Relaxed surfaces of Cd3Ti4B6 (P-6m2)

Miller indices refer to the conventional cell with roughly a = 3.0 Å, c = 19.4 Å. A slab's termination, or an adsorbate's site, needn't be the most stable one. Unless it was free, the lattice is the bulk crystal's, which may come from another functional.

A (0001) slab (6 B, 3 Cd and 4 Ti atoms), relaxed in r2SCAN with the first 7 atoms held:
13
Lattice="3.0412 0 0 -1.5206 2.6338 0 0 0 31.5756" pbc="T T F"
Ti 0 0 12.298
B 1.521 0.878 13.821
B 0 1.756 13.831
Ti 0 0 15.44
B 1.521 0.878 17.061
B 0 1.756 17.061
Ti 0 0 18.681
Cd 0 0 7.198
Cd 0 1.756 9.861
B 1.521 0.878 20.3
B 0 1.756 20.293
Ti 0 0 21.827
Cd 0 1.756 24.279
